Relaxed point defects in Pt3Ge4 (R-3m)

Each is one defect in a periodic cell, named by the atoms that it adds and removes. Nearby atoms may have rearranged, and its site needn't be the most stable one. Unless it was free, the lattice is the bulk crystal's, which may come from another functional.

Sb in place of one Pt atom (Ge28Pt20Sb), relaxed in r2SCAN:
49
Lattice="7.9846 6.9149 0 -17.9654 -3.4574 0 -29.9424 -5.7624 8.9528" pbc="T T T"
Pt -11.891 0.075 0.015
Pt -3.887 0.085 0.004
Pt -5.784 3.502 0.014
Pt 2.164 3.578 0.013
Ge -9.953 -1.119 1.245
Ge -5.939 -1.099 1.233
Ge -13.923 -1.139 1.279
Ge -17.94 -0.916 1.345
Ge -7.785 2.192 1.343
Ge -3.913 2.323 1.271
Ge -12.087 2.251 1.39
Pt -22.029 -3.469 2.721
Pt -12.008 -0.051 2.737
Pt -8.032 -0.056 2.708
Pt -20.026 -0.03 2.72
Pt -15.985 -0.004 2.733
Pt -10.025 3.419 2.677
Pt -6.037 3.454 2.73
Ge -19.988 -2.334 3.63
Ge -16.033 -2.318 3.637
Ge -22.004 1.121 3.65
Ge -10.016 1.123 3.645
Ge -24.01 -2.328 3.658
Ge -18.016 1.116 3.668
Ge -13.995 1.135 3.662
Ge -29.993 -3.503 5.328
Ge -26.001 -3.503 5.294
Ge -22.001 -3.464 5.283
Ge -24.042 -0.047 5.297
Ge -20.039 -0.021 5.317
Ge -16.023 -0.017 5.307
Ge -10.015 3.411 5.296
Pt -34.01 -5.799 6.234
Pt -24.024 -2.36 6.241
Pt -19.981 -2.351 6.204
Pt -32 -2.291 6.221
Pt -28.008 -2.339 6.236
Pt -22.075 1.093 6.241
Pt -18.037 1.095 6.248
Ge -32.06 -4.504 7.57
Ge -21.946 -1.307 7.57
Ge -41.834 -8.015 7.734
Ge -35.888 -4.585 7.706
Ge -27.648 -4.447 7.718
Ge -29.866 -1.132 7.688
Ge -25.88 -1.092 7.702
Pt -37.825 -5.728 8.927
Sb -29.775 -5.664 8.926
Pt -31.811 -2.206 8.94

Sb in place of one Ge atom (Ge27Pt21Sb), relaxed in r2SCAN:
49
Lattice="7.9846 6.9149 0 -17.9654 -3.4574 0 -29.9424 -5.7624 8.9528" pbc="T T T"
Pt -12.049 0.044 0.009
Pt -5.919 3.357 0.013
Pt -1.875 3.494 0.017
Ge -17.927 -1.172 1.232
Ge -11.958 2.325 1.23
Ge -7.964 2.292 1.244
Sb 2.013 5.762 1.191
Ge -13.954 -1.221 1.282
Ge -10.034 -1.124 1.272
Ge -3.921 2.34 1.297
Pt -21.885 -3.509 2.74
Pt -17.986 -3.433 2.685
Pt -16.049 -0.031 2.742
Pt -11.996 -0.027 2.721
Pt -20.008 0.068 2.726
Pt -7.962 0.083 2.735
Pt -5.983 3.452 2.729
Ge -15.97 -2.324 3.647
Ge -19.956 -2.246 3.636
Ge -10.003 1.161 3.622
Ge -29.977 -5.752 3.697
Ge -23.878 -2.309 3.675
Ge -14.011 1.092 3.673
Ge -18.002 1.212 3.672
Ge -17.985 -3.457 5.231
Ge -21.885 -3.493 5.317
Ge -29.96 -3.431 5.318
Ge -25.946 -3.385 5.318
Ge -23.973 -0.024 5.333
Ge -19.972 0.039 5.325
Ge -16.038 -0.028 5.335
Pt -33.99 -5.826 6.234
Pt -23.876 -2.347 6.249
Pt -19.9 -2.276 6.226
Pt -27.978 -2.246 6.226
Pt -29.978 -5.738 6.254
Pt -32.002 -2.338 6.253
Pt -17.992 1.232 6.252
Ge -29.925 -1.154 7.637
Ge -25.938 -1.143 7.647
Ge -27.906 -4.659 7.704
Ge -35.934 -4.614 7.657
Ge -31.877 -4.565 7.711
Ge -21.997 -1.152 7.677
Ge -33.908 -1.155 7.768
Pt -38.078 -5.764 8.933
Pt -33.816 -5.619 8.935
Pt -27.847 -2.451 8.935
Pt -39.859 -2.341 8.947

One interstitial H atom (Ge32HPt24), relaxed in r2SCAN with the lattice free:
57
Lattice="-3.9519 -7.0953 0.0462 -7.9043 -0.0003 0 19.7602 11.9462 -17.8951" pbc="T T T"
Ge 13.849 10.549 -16.661
Ge 17.801 10.56 -16.669
Ge 11.87 7.009 -16.635
Ge 15.827 7.009 -16.635
Pt 7.951 4.876 -15.172
Pt 11.842 4.876 -15.172
Pt 13.849 8.389 -15.21
Pt 9.896 8.451 -15.188
Ge 5.944 6.024 -14.257
Ge 7.946 2.537 -14.234
Ge 11.847 2.537 -14.234
Ge 9.897 6.115 -14.244
Ge 13.849 8.255 -12.655
Ge 7.96 4.792 -12.585
Ge 11.833 4.792 -12.585
Ge 9.896 8.419 -12.631
Pt 3.923 2.433 -11.651
Pt 7.967 2.433 -11.651
Pt 5.944 5.933 -11.67
Pt 9.897 6.13 -11.676
Ge 0.015 0.305 -10.177
Ge 3.97 0.305 -10.177
Ge 1.992 3.338 -10.21
Ge 5.945 3.826 -10.205
H 9.897 5.112 -10.17
Pt 1.993 -0.745 -8.933
Pt 5.945 -0.645 -8.86
Pt 4.04 2.752 -8.906
Pt 7.849 2.752 -8.906
Ge 3.98 4.991 -7.747
Ge 7.909 4.991 -7.747
Ge 1.992 1.393 -7.617
Ge 5.945 1.483 -7.633
Pt -1.96 -1.273 -6.222
Pt 1.993 -1.217 -6.236
Pt 0.016 2.31 -6.206
Pt 3.969 2.31 -6.206
Ge -5.912 -3.503 -5.257
Ge -3.924 0.003 -5.281
Ge 0.005 0.003 -5.281
Ge -1.959 -3.539 -5.24
Ge -1.96 -1.15 -3.632
Ge 1.993 -1.119 -3.646
Ge 0.009 2.413 -3.645
Ge 3.976 2.413 -3.645
Pt -5.912 -3.406 -2.687
Pt -1.959 -3.437 -2.669
Pt -3.93 0.116 -2.71
Pt 0.011 0.116 -2.71
Ge -9.864 -6.118 -1.185
Ge -5.912 -6.121 -1.183
Ge -7.887 -2.571 -1.201
Ge -3.936 -2.571 -1.201
Pt -9.864 -3.908 0.013
Pt -5.912 -3.91 -0.007
Pt -7.891 -0.359 -0.019
Pt -3.932 -0.359 -0.019

One interstitial He atom (Ge52HePt39), relaxed in r2SCAN with the lattice free:
92
Lattice="-5.923 -5.9194 8.9519 -7.9383 2.3978 -8.9598 1.9544 -8.1329 -8.8654" pbc="T T T"
Pt -5.934 -5.674 -15.131
He -7.954 -6.835 -13.381
Ge -5.928 -5.65 -12.525
Pt -5.955 -7.974 -11.613
Pt -7.957 -4.446 -11.645
Pt -3.973 -4.404 -11.612
Ge -7.968 -7.044 -10.166
Ge -5.988 -3.529 -10.156
Ge -7.968 -0.02 -10.177
Ge -4.006 -7.051 -10.113
Ge -0.046 -7.048 -10.104
Pt -6.007 -1.313 -8.96
Pt -7.982 2.187 -8.973
Pt -9.951 -8.345 -8.917
Pt -6.014 -8.337 -8.906
Pt -2.032 -8.347 -8.89
Pt -7.978 -4.836 -8.944
Pt -4.026 -4.834 -8.926
Ge -9.943 -5.893 -7.677
Ge -5.991 -5.892 -7.667
Ge -2.029 -5.895 -7.652
Ge -7.967 -2.378 -7.689
Ge -3.999 -2.383 -7.7
Ge -5.978 1.133 -7.705
Ge -7.972 -9.403 -7.64
Ge -4.016 -9.398 -7.627
Pt -5.894 -1.064 -6.259
Pt -7.935 -11.574 -6.169
Pt -9.911 -8.07 -6.211
Pt -5.948 -8.07 -6.199
Pt -2.013 -8.077 -6.182
Pt -7.922 -4.56 -6.236
Pt -3.954 -4.565 -6.222
Pt -0.005 -4.547 -6.22
Pt -9.904 -1.071 -6.245
Ge -2.045 -10.424 -5.254
Ge -11.896 -6.879 -5.287
Ge -7.935 -6.875 -5.279
Ge -3.982 -6.872 -5.258
Ge -0.011 -6.857 -5.277
Ge -9.909 -3.381 -5.298
Ge -5.942 -3.373 -5.304
Ge -1.987 -3.363 -5.287
Ge -7.882 0.111 -5.341
Ge -3.953 0.162 -5.308
Ge -9.908 -10.377 -5.242
Ge -5.964 -10.379 -5.239
Ge -5.93 -1.041 -3.664
Ge -7.934 -11.569 -3.573
Ge -4 -11.587 -3.577
Ge -5.967 -8.05 -3.601
Ge -9.917 -8.047 -3.616
Ge -2.044 -8.048 -3.578
Ge -11.9 -4.56 -3.642
Ge -0.017 -4.556 -3.622
Ge -7.925 -4.546 -3.641
Ge -3.973 -4.537 -3.63
Ge -9.915 -1.081 -3.646
Ge -1.996 -1.039 -3.638
Pt -2.026 -10.37 -2.663
Pt -5.958 -10.336 -2.662
Pt -11.909 -6.847 -2.705
Pt -7.945 -6.826 -2.694
Pt -4.006 -6.812 -2.674
Pt -9.916 -3.366 -2.709
Pt -5.953 -3.32 -2.719
Pt -1.992 -3.329 -2.703
Pt -3.971 0.194 -2.725
Ge -3.987 -9.45 -1.172
Ge -7.938 -9.442 -1.169
Ge -9.932 -5.928 -1.219
Ge -5.971 -5.924 -1.194
Ge -2.005 -5.928 -1.207
Ge -11.906 -2.425 -1.248
Ge -7.944 -2.416 -1.243
Ge -3.979 -2.419 -1.231
Pt -5.981 -10.756 0.033
Pt -7.952 -7.22 0.008
Pt -3.99 -7.235 0.017
Pt -9.936 -3.718 -0.009
Pt -5.968 -3.704 -0.019
Pt -2.017 -3.714 -0.001
Ge -7.945 -4.781 1.245
Ge -3.983 -11.809 1.312
Ge -5.965 -8.289 1.273
Ge -3.985 -4.778 1.263
Ge -2.004 -1.272 1.269
Pt -7.908 -6.968 2.717
Pt -3.948 -6.96 2.723
Pt -5.972 -3.478 2.686
Ge -5.936 -5.782 3.652
Pt -5.94 -5.738 6.237

One interstitial N atom (Ge52NPt39), relaxed in r2SCAN with the lattice free:
92
Lattice="-5.8698 -6.0375 9.0401 -7.8348 2.4879 -8.9994 1.9556 -8.1704 -8.8593" pbc="T T T"
Pt -5.868 -5.435 -15.332
N -5.915 -7.283 -12.892
Ge -5.883 -5.485 -12.732
Pt -7.854 -4.585 -11.605
Pt -3.897 -4.612 -11.592
Pt -5.893 -8.492 -11.307
Ge -5.899 -3.248 -10.155
Ge -9.708 -10.42 -10.107
Ge -7.797 -6.839 -10.135
Ge -3.951 -6.809 -10.142
Pt -9.779 -7.954 -8.862
Pt -7.856 -4.416 -8.879
Pt -3.949 -4.334 -8.873
Pt -5.901 -0.815 -8.917
Pt -1.971 -7.856 -8.847
Pt -5.838 -7.855 -8.734
Ge -7.858 -2.183 -7.83
Ge -0.005 -9.182 -7.744
Ge -9.787 -5.75 -7.673
Ge -5.868 -5.667 -7.655
Ge -1.975 -5.639 -7.723
Ge -4 -2.135 -7.704
Ge -7.793 -9.252 -7.64
Ge -3.887 -9.295 -7.625
Pt -1.92 -8.447 -6.152
Pt -7.828 -4.933 -6.165
Pt -3.915 -4.863 -6.165
Pt -0.063 -4.699 -6.191
Pt -9.646 -1.328 -6.201
Pt -6.064 -1.324 -6.194
Pt -7.835 -12.004 -6.055
Pt -5.831 -8.478 -6.092
Pt -9.741 -8.315 -6.142
Ge -7.86 0.351 -5.765
Ge -0.099 -6.998 -5.288
Ge -9.773 -3.636 -5.276
Ge -5.892 -3.629 -5.266
Ge -4.104 -0.059 -5.285
Ge -5.848 -10.764 -5.161
Ge -1.834 -10.725 -5.186
Ge -9.676 -10.584 -5.202
Ge -7.753 -7.183 -5.18
Ge -3.87 -7.171 -5.235
Ge -11.738 -7.109 -5.232
Ge -2.026 -3.515 -5.245
Ge -9.705 -1.379 -3.65
Ge -1.884 -8.426 -3.558
Ge -7.84 -4.861 -3.566
Ge -3.894 -4.862 -3.588
Ge -11.794 -4.797 -3.622
Ge -0.022 -4.749 -3.585
Ge -6.001 -1.387 -3.639
Ge -2.081 -1.224 -3.637
Ge -7.849 -11.963 -3.467
Ge -3.845 -11.9 -3.504
Ge -5.806 -8.422 -3.528
Ge -9.767 -8.312 -3.51
Pt -4.093 -0.089 -2.691
Pt -5.858 -10.738 -2.572
Pt -1.83 -10.742 -2.578
Pt -7.749 -7.169 -2.59
Pt -3.835 -7.182 -2.628
Pt -11.752 -7.096 -2.604
Pt -9.819 -3.67 -2.637
Pt -5.86 -3.682 -2.639
Pt -1.99 -3.541 -2.644
Ge -0.021 -2.227 -1.281
Ge -3.866 -9.354 -1.176
Ge -1.97 -5.779 -1.195
Ge -3.958 -2.234 -1.212
Ge -5.892 -12.899 -1.137
Ge -7.811 -9.36 -1.132
Ge -9.774 -5.799 -1.129
Ge -5.849 -5.819 -1.127
Ge -7.786 -2.354 -1.099
Pt -3.881 -14.001 0.035
Pt -5.824 -10.422 0.131
Pt -7.82 -6.912 0.116
Pt -3.905 -6.905 0.101
Pt -5.842 -3.384 0.096
Pt -9.727 -3.343 0.103
Pt -1.974 -3.307 0.079
Ge -11.738 -4.572 1.204
Ge -3.907 -11.718 1.287
Ge -3.856 -4.689 1.308
Ge -5.899 -8.221 1.363
Ge -7.807 -4.718 1.358
Pt -7.967 -7.271 2.82
Pt -3.943 -7.302 2.801
Pt -5.788 -3.792 2.794
Ge -5.936 -6.088 3.7
Pt -5.955 -6.069 6.24

One interstitial O atom (Ge52OPt39), relaxed in r2SCAN with the lattice free:
92
Lattice="-5.8839 -5.9846 9.0415 -7.8379 2.5225 -8.9533 2.047 -8.1979 -8.8685" pbc="T T T"
Pt -5.721 -5.409 -15.285
O -5.885 -7.204 -12.872
Ge -5.799 -5.391 -12.721
Pt -3.762 -4.675 -11.581
Pt -7.782 -4.587 -11.569
Pt -5.789 -8.537 -11.279
Ge -0.004 -6.869 -10.175
Ge -9.691 -10.392 -10.08
Ge -7.757 -6.799 -10.083
Ge -3.904 -6.814 -10.149
Ge -5.899 -3.201 -10.08
Pt -3.966 -4.277 -8.865
Pt -5.935 -0.746 -8.875
Pt -9.782 -7.907 -8.836
Pt -1.984 -7.836 -8.832
Pt -7.869 -4.347 -8.845
Pt -5.811 -7.769 -8.722
Ge 0.007 -9.196 -7.752
Ge -7.859 -2.127 -7.76
Ge -7.754 -9.179 -7.654
Ge -1.976 -5.611 -7.731
Ge -3.996 -2.099 -7.653
Ge -3.861 -9.282 -7.615
Ge -9.771 -5.706 -7.641
Ge -5.85 -5.603 -7.623
Pt -1.868 -8.445 -6.157
Pt -3.875 -4.821 -6.153
Pt -0.038 -4.697 -6.199
Pt -7.692 -11.949 -6.066
Pt -5.787 -8.437 -6.091
Pt -9.693 -8.289 -6.113
Pt -7.794 -4.872 -6.14
Pt -9.656 -1.248 -6.147
Pt -6.021 -1.229 -6.146
Ge -7.849 0.402 -5.762
Ge -0.017 -7.016 -5.338
Ge -9.752 -3.583 -5.263
Ge -4.027 -0.025 -5.258
Ge -5.709 -10.726 -5.164
Ge -1.729 -10.71 -5.177
Ge -9.529 -10.55 -5.171
Ge -11.694 -7.099 -5.193
Ge -7.707 -7.139 -5.169
Ge -3.806 -7.143 -5.24
Ge -5.847 -3.562 -5.248
Ge -1.979 -3.482 -5.231
Ge -1.826 -8.426 -3.564
Ge -11.73 -4.809 -3.61
Ge -7.793 -4.836 -3.559
Ge -3.851 -4.842 -3.583
Ge 0.007 -4.781 -3.596
Ge -9.701 -1.377 -3.607
Ge -5.958 -1.348 -3.599
Ge -1.978 -1.197 -3.605
Ge -7.713 -11.928 -3.468
Ge -3.722 -11.898 -3.504
Ge -5.74 -8.394 -3.533
Ge -9.707 -8.29 -3.468
Pt -4.007 -0.073 -2.67
Pt -5.713 -10.715 -2.578
Pt -1.691 -10.75 -2.588
Pt -3.762 -7.171 -2.633
Pt -11.706 -7.095 -2.563
Pt -7.666 -7.145 -2.58
Pt -9.773 -3.68 -2.616
Pt -5.81 -3.662 -2.628
Pt -1.931 -3.538 -2.638
Ge 0 -2.231 -1.295
Ge -3.844 -9.319 -1.16
Ge -1.947 -5.767 -1.208
Ge -3.96 -2.216 -1.201
Ge -7.798 -9.319 -1.128
Ge -5.848 -5.788 -1.11
Ge -9.791 -5.746 -1.08
Ge -7.819 -2.362 -1.148
Pt -3.967 -13.97 0.037
Pt -5.847 -10.385 0.124
Pt -7.859 -6.87 0.126
Pt -3.905 -6.864 0.098
Pt -5.898 -3.333 0.099
Pt -1.989 -3.283 0.081
Pt -9.796 -3.235 0.106
Ge -11.77 -4.441 1.226
Ge -3.902 -11.684 1.276
Ge -3.866 -4.64 1.279
Ge -5.895 -8.179 1.354
Ge -7.819 -4.666 1.355
Pt -3.904 -7.328 2.783
Pt -7.914 -7.18 2.842
Pt -5.755 -3.747 2.792
Ge -5.851 -6.045 3.704
Pt -5.788 -6.045 6.254

One interstitial C atom (CGe52Pt39), relaxed in r2SCAN with the lattice free:
92
Lattice="-5.9111 -6.0124 9.0273 -7.8997 2.4435 -9.0144 1.9266 -8.1079 -8.8567" pbc="T T T"
Pt -5.93 -5.712 -15.239
Ge -6.154 -5.645 -12.584
C -7.919 -4.772 -12.643
Pt -4.17 -4.433 -11.665
Pt -6.001 -7.882 -11.576
Pt -7.991 -3.344 -11.217
Ge -0.08 -7.062 -10.162
Ge -7.915 0.02 -10.189
Ge -3.987 -7.104 -10.061
Ge -7.934 -7.076 -10.009
Ge -5.872 -3.601 -9.973
Pt -5.957 -1.296 -8.994
Pt -2.001 -8.454 -8.942
Pt -9.964 -8.351 -8.907
Pt -5.982 -8.411 -8.874
Pt -3.902 -4.867 -8.932
Pt -7.898 -4.84 -8.869
Ge -5.936 1.112 -7.768
Ge -7.959 -9.494 -7.67
Ge -9.895 -5.955 -7.656
Ge -2.007 -5.983 -7.693
Ge -4.004 -2.406 -7.692
Ge -3.977 -9.489 -7.645
Ge -5.919 -5.957 -7.633
Ge -7.899 -2.405 -7.595
Pt 0.024 -4.511 -6.311
Pt -9.83 -1.075 -6.257
Pt -5.93 -1.12 -6.258
Pt -9.775 -8.224 -6.192
Pt -5.836 -8.137 -6.165
Pt -2.029 -8.101 -6.224
Pt -4.049 -4.626 -6.219
Pt -7.928 -11.654 -6.145
Pt -7.903 -4.686 -6.147
Ge -0.01 -6.835 -5.55
Ge -11.728 -6.906 -5.371
Ge -2.08 -3.352 -5.377
Ge -9.815 -3.375 -5.261
Ge -7.872 0.141 -5.317
Ge -3.986 0.158 -5.341
Ge -9.942 -10.505 -5.2
Ge -5.946 -10.468 -5.222
Ge -1.978 -10.393 -5.199
Ge -7.849 -7.009 -5.221
Ge -3.909 -6.897 -5.196
Ge -5.961 -3.414 -5.237
Ge -0.001 -4.146 -3.889
Ge -11.828 -4.554 -3.657
Ge -1.999 -1.005 -3.678
Ge -9.906 -8.143 -3.574
Ge -5.822 -8.125 -3.562
Ge -1.786 -8.093 -3.591
Ge -7.913 -4.665 -3.571
Ge -3.925 -4.593 -3.564
Ge -9.857 -1.055 -3.637
Ge -5.959 -1.072 -3.629
Ge -7.987 -11.61 -3.531
Ge -3.923 -11.598 -3.546
Pt -3.997 0.209 -2.769
Pt -5.945 -10.424 -2.652
Pt -7.865 -6.978 -2.661
Pt -11.852 -6.808 -2.698
Pt -5.945 -3.378 -2.69
Pt -9.862 -3.345 -2.694
Pt -1.972 -3.267 -2.697
Pt -1.96 -10.322 -2.585
Pt -3.781 -6.913 -2.641
Ge -7.986 -9.53 -1.261
Ge -9.882 -6.028 -1.212
Ge -5.918 -6.034 -1.242
Ge -3.967 -2.556 -1.197
Ge -11.849 -2.467 -1.237
Ge -7.903 -2.503 -1.195
Ge -4.04 -9.558 -1.104
Ge -2.123 -6.127 -0.875
Pt -0.028 -0.187 -0.083
Pt -6.05 -10.872 0.031
Pt -8.006 -7.351 0.038
Pt -9.898 -3.828 -0.003
Pt -5.95 -3.844 0.01
Pt -1.975 -3.803 0.026
Pt -4.136 -7.353 0.084
Ge -1.957 -1.349 1.239
Ge -4.016 -11.908 1.334
Ge -6.047 -8.404 1.283
Ge -7.914 -4.895 1.269
Ge -3.954 -4.85 1.32
Pt -5.853 -3.525 2.72
Pt -7.901 -7.045 2.751
Pt -3.831 -7.024 2.763
Ge -5.892 -5.864 3.656
Pt -5.917 -5.773 6.243

One interstitial Cl atom (ClGe52Pt39), relaxed in r2SCAN with the lattice free:
92
Lattice="-6.0492 -5.9941 8.9004 -8.0386 2.2717 -8.9659 1.8442 -8.1804 -8.8784" pbc="T T T"
Pt -6.183 -6.11 -15.161
Ge -6.171 -6.109 -12.571
Pt -8.14 -4.851 -11.677
Pt -6.244 -8.435 -11.634
Pt -4.226 -4.852 -11.638
Ge -10.127 -10.549 -10.161
Ge -5.882 -3.426 -10.165
Ge -8.14 -6.976 -10.141
Ge -4.105 -6.992 -10.141
Ge -7.999 0.133 -10.129
Pt -10.152 -8.088 -8.986
Pt -12.054 -11.604 -8.943
Pt -6.091 -8.038 -8.948
Pt -2.013 -7.969 -8.923
Pt -7.697 -4.558 -8.946
Pt -3.955 -4.561 -8.907
Pt -6.049 -0.988 -8.923
Ge -8.123 -9.358 -7.805
Ge -4.098 -9.217 -7.733
Ge -0.067 -9.203 -7.708
Ge -4.056 -2.323 -7.73
Ge -6.029 -5.913 -7.602
Ge -2.043 -5.82 -7.594
Ge -7.985 -2.417 -7.585
Ge -10.189 -6.172 -7.368
Pt -10.094 -8.57 -6.263
Pt -8.239 -4.902 -6.285
Pt -8.233 -12.057 -6.247
Pt -6.15 -8.418 -6.237
Pt -2.133 -8.335 -6.217
Pt -4.128 -4.945 -6.184
Pt -0.029 -4.829 -6.212
Pt -10.066 -1.5 -6.249
Pt -6.014 -1.459 -6.223
Ge -8.174 -7.223 -5.351
Ge -10.287 -3.79 -5.351
Ge -8.053 -0.237 -5.364
Ge -10.247 -10.881 -5.33
Ge -6.268 -10.77 -5.346
Ge -2.206 -10.667 -5.311
Ge -12.117 -7.363 -5.33
Ge -4.167 -7.242 -5.266
Ge -0.119 -7.152 -5.28
Ge -6.168 -3.782 -5.296
Ge -2.126 -3.732 -5.282
Ge -4.08 -0.166 -5.311
Ge -8.262 -12.02 -3.66
Ge -10.166 -8.539 -3.697
Ge -6.242 -8.492 -3.677
Ge -12.262 -4.978 -3.666
Ge -8.251 -4.903 -3.67
Ge -0.042 -4.773 -3.656
Ge -10.059 -1.435 -3.694
Ge -6.083 -1.434 -3.667
Ge -4.196 -11.934 -3.621
Ge -2.105 -8.339 -3.619
Ge -4.139 -4.899 -3.574
Ge -2.137 -1.327 -3.631
Pt -6.275 -10.837 -2.764
Pt -8.244 -7.276 -2.764
Pt -10.294 -3.764 -2.772
Pt -2.187 -10.718 -2.733
Pt -12.145 -7.307 -2.744
Pt -4.298 -7.332 -2.73
Pt -6.241 -3.77 -2.715
Pt -2.135 -3.666 -2.73
Pt -4.173 -0.165 -2.728
Ge -6.263 -6.063 -1.613
Ge -4.232 -9.639 -1.509
Ge -10.177 -5.915 -1.308
Ge -7.987 -2.353 -1.274
Ge -3.972 -2.288 -1.278
Ge -6.123 -12.898 -1.187
Ge -8.125 -9.424 -1.248
Ge -1.347 -5.458 -1.174
Cl -3.108 -6.803 -0.675
Pt -9.93 -3.41 -0.076
Pt -6.099 -10.465 -0.034
Pt -8.28 -6.968 -0.015
Pt -5.936 -3.197 -0.012
Pt -1.886 -3.244 0.004
Pt -5.766 -5.937 0.795
Ge -8.047 -4.672 1.137
Ge -4.072 -11.687 1.213
Ge -12.022 -4.776 1.176
Ge -3.954 -4.333 1.173
Ge -6.16 -8.369 1.313
Pt -8.151 -7.439 2.7
Pt -4.216 -7.349 2.708
Pt -6.087 -3.752 2.711
Ge -6.208 -6.089 3.634
Pt -6.25 -6.077 6.22

One interstitial B atom (BGe52Pt39), relaxed in r2SCAN with the lattice free:
92
Lattice="-6.0716 -5.6118 8.8971 -8.142 2.3359 -8.868 2.1611 -8.0908 -8.958" pbc="T T T"
Pt -6.065 -5.687 -15.156
Ge -6.02 -5.679 -12.577
Pt -5.993 -7.99 -11.628
Pt -8.057 -4.551 -11.637
Pt -3.981 -4.593 -11.633
Ge -7.851 -6.91 -10.175
Ge -3.811 -6.935 -10.213
Ge -5.874 -3.498 -10.182
Ge -7.998 -0.027 -10.132
Pt -9.7 -8.115 -8.922
Pt -5.702 -8.074 -8.911
Pt -1.625 -8.106 -8.915
Pt -7.724 -4.681 -8.93
Pt -3.748 -4.695 -8.907
Pt -5.862 -1.239 -8.916
Ge -10.026 -5.7 -7.833
Ge -7.808 -9.164 -7.705
Ge -3.796 -9.172 -7.714
Ge -11.947 -9.12 -7.748
Ge -5.864 -5.768 -7.696
Ge -1.823 -5.793 -7.733
Ge -7.963 -2.278 -7.692
Ge -3.943 -2.344 -7.7
Pt -10.26 -7.859 -6.274
Pt -8.284 -4.433 -6.296
Pt -8.015 -11.337 -6.247
Pt -6.082 -7.914 -6.19
Pt -2.064 -7.935 -6.209
Pt -0.142 -4.559 -6.203
Pt -4.199 -4.514 -6.19
Pt -6.154 -0.995 -6.226
Pt -10.257 -0.922 -6.149
Ge -10.058 -10.203 -5.364
Ge -8.151 -6.806 -5.385
Ge -6.211 -3.346 -5.35
Ge -5.967 -10.252 -5.311
Ge -1.961 -10.259 -5.3
Ge 0.057 -6.904 -5.349
Ge -12.252 -6.791 -5.307
Ge -10.243 -3.281 -5.322
Ge -4.067 0.032 -5.278
Ge -8.158 0.091 -5.251
Ge -4.037 -6.822 -5.225
Ge -2.148 -3.478 -5.246
Ge -8.284 -4.51 -3.764
Ge -8.034 -11.354 -3.671
Ge -3.999 -11.445 -3.691
Ge -10.212 -7.91 -3.707
Ge -12.228 -4.502 -3.655
Ge -1.987 -7.98 -3.619
Ge -6.044 -7.925 -3.607
Ge -4.202 -4.552 -3.58
Ge -0.103 -4.576 -3.641
Ge -2.082 -1.15 -3.619
Ge -10.21 -1.016 -3.577
Ge -6.126 -1.03 -3.642
Pt -1.98 -10.339 -2.75
Pt -8.177 -6.833 -2.797
Pt -6.296 -3.361 -2.792
Pt -6.001 -10.258 -2.725
Pt -12.255 -6.816 -2.718
Pt -2.155 -3.473 -2.681
Pt -10.23 -3.384 -2.713
Pt -4.082 0.026 -2.673
Pt -3.973 -6.86 -2.54
Ge -6.343 -5.554 -1.637
Ge -5.814 -12.579 -1.335
Ge -7.908 -9.121 -1.255
Ge -10.063 -5.674 -1.296
Ge -12.066 -2.22 -1.287
Ge -3.751 -9.281 -1.206
Ge -1.719 -5.797 -1.212
Ge -3.911 -2.277 -1.198
Ge -8.018 -2.226 -1.228
B -3.203 -7.261 -0.475
Pt -5.741 -10.327 -0.006
Pt -8.027 -6.789 -0.03
Pt -1.742 -3.504 0.011
Pt -9.946 -3.372 -0.008
Pt -13.953 -3.347 -0.004
Pt -5.914 -3.309 -0.049
Pt -4.877 -6.269 0.098
Ge -12.036 -4.463 1.2
Ge -1.856 -1.15 1.169
Ge -6.161 -8.036 1.271
Ge -8.033 -4.475 1.251
Ge -3.964 -4.312 1.288
Pt -4.039 -6.838 2.613
Pt -8.157 -6.799 2.705
Pt -6.123 -3.312 2.689
Ge -6.073 -5.673 3.552
Pt -6.1 -5.68 6.161
